Relaxed structures from a DFT study of the gas-phase reaction Ru(C2H5)Cp(CO)2 + cyclo[NHSiH2NHSiH2] → Ru(NHSiH2NHSiH2CH2CH3)Cp(CO)2; second reactant: a molecular model of a silazane ring of two Si, surface modeled: silicon nitride

They can include metastable forms and fragments. Learned potentials proposed many of the starting structures.

A free molecule (9 C, 16 H, 2 N, 2 O, 1 Ru and 2 Si atoms, singlet), relaxed in ωB97X-D3(BJ):
32
pbc="F F F"
Ru -1.186 1.022 1.09
C 1.71 -2.649 -2.234
H 0.784 -2.396 -2.773
H 2.543 -2.542 -2.949
H 1.65 -3.712 -1.951
C 1.902 -1.743 -1.012
H 1.051 -1.846 -0.319
H 2.811 -2.027 -0.453
Si 2.05 0.067 -1.448
H 3.249 0.291 -2.311
H 2.302 0.836 -0.19
N 0.672 0.645 -2.307
H 0.838 1.405 -2.952
Si -0.978 0.168 -2.11
H -1.354 -0.985 -2.987
H -1.762 1.352 -2.594
N -1.23 -0.305 -0.504
H -1.947 -1.007 -0.381
C -0.376 -0.687 2.339
H -0.191 -1.66 1.887
C 0.55 0.384 2.381
H 1.581 0.356 2.034
C -0.122 1.513 2.979
H 0.321 2.488 3.177
C -1.45 1.121 3.293
H -2.205 1.744 3.772
C -1.62 -0.249 2.879
H -2.516 -0.855 3.005
C -0.372 2.397 0.093
O 0.135 3.295 -0.4
C -2.893 1.615 0.606
O -3.947 1.965 0.337
